Relaxed surfaces of CdSiN2 (Pna21)

Miller indices refer to the conventional cell with roughly a = 5.4 Å, b = 6.8 Å, c = 5.3 Å. A slab's termination, or an adsorbate's site, needn't be the most stable one. Unless it was free, the lattice is the bulk crystal's, which may come from another functional.

A (100) slab with H added as an adsorbate (Cd8HN16Si8, net moment 0.8 μB), relaxed in r2SCAN with the first 20 atoms held:
33
Lattice="5.25 0 0 0 6.7139 0 0 0 23.7878" pbc="T T F"
N 4.845 2.259 5.959
Cd 2.702 2.453 6.116
N 4.34 6.172 6.49
Si 2.725 5.968 6.722
N 1.695 0.562 6.776
Cd 5.229 4.173 6.831
Si 5.213 0.908 6.909
N 2.204 4.466 7.286
N 4.881 1.106 8.662
Cd 2.639 0.886 9.016
Si 2.647 4.158 8.99
N 4.349 3.873 9.099
N 1.722 2.812 9.531
Si 0.007 2.506 9.635
Cd 0 5.847 9.632
N 2.24 5.569 9.951
N 4.865 2.212 11.337
Cd 2.625 2.49 11.656
Si 2.632 5.863 11.653
N 4.347 6.169 11.757
N 1.726 0.51 12.212
Si 0.015 0.802 12.308
Cd 5.243 4.252 12.33
N 2.246 4.474 12.651
N 4.809 1.118 13.981
Si 2.598 4.169 14.346
Cd 2.605 0.797 14.411
Si 0.077 2.593 14.59
N 4.32 3.923 14.557
N 1.703 2.775 14.816
N 2.13 5.558 15.278
Cd 5.151 5.908 15.589
H 2.46 5.501 16.239

A (100) slab with H added as an adsorbate (Cd8HN16Si8, net moment 1 μB), relaxed in r2SCAN with the first 20 atoms held:
33
Lattice="5.25 0 0 0 6.7139 0 0 0 23.7878" pbc="T T F"
N 4.845 2.259 5.959
Cd 2.702 2.453 6.116
N 4.34 6.172 6.49
Si 2.725 5.968 6.722
N 1.695 0.562 6.776
Cd 5.229 4.173 6.831
Si 5.213 0.908 6.909
N 2.204 4.466 7.286
N 4.881 1.106 8.662
Cd 2.639 0.886 9.016
Si 2.647 4.158 8.99
N 4.349 3.873 9.099
N 1.722 2.812 9.531
Si 0.007 2.506 9.635
Cd 0 5.847 9.632
N 2.24 5.569 9.951
N 4.865 2.212 11.337
Cd 2.625 2.49 11.656
Si 2.632 5.863 11.653
N 4.347 6.169 11.757
N 1.722 0.513 12.214
Si 0.007 0.816 12.315
Cd 5.225 4.185 12.373
N 2.226 4.473 12.63
N 4.828 1.121 13.998
Si 2.586 4.148 14.327
Cd 2.604 0.935 14.403
N 4.3 3.895 14.508
N 1.665 2.829 14.848
Si 0.003 2.514 14.979
Cd 5.176 5.848 14.995
N 2.117 5.643 15.097
H 4.882 2.096 16.368
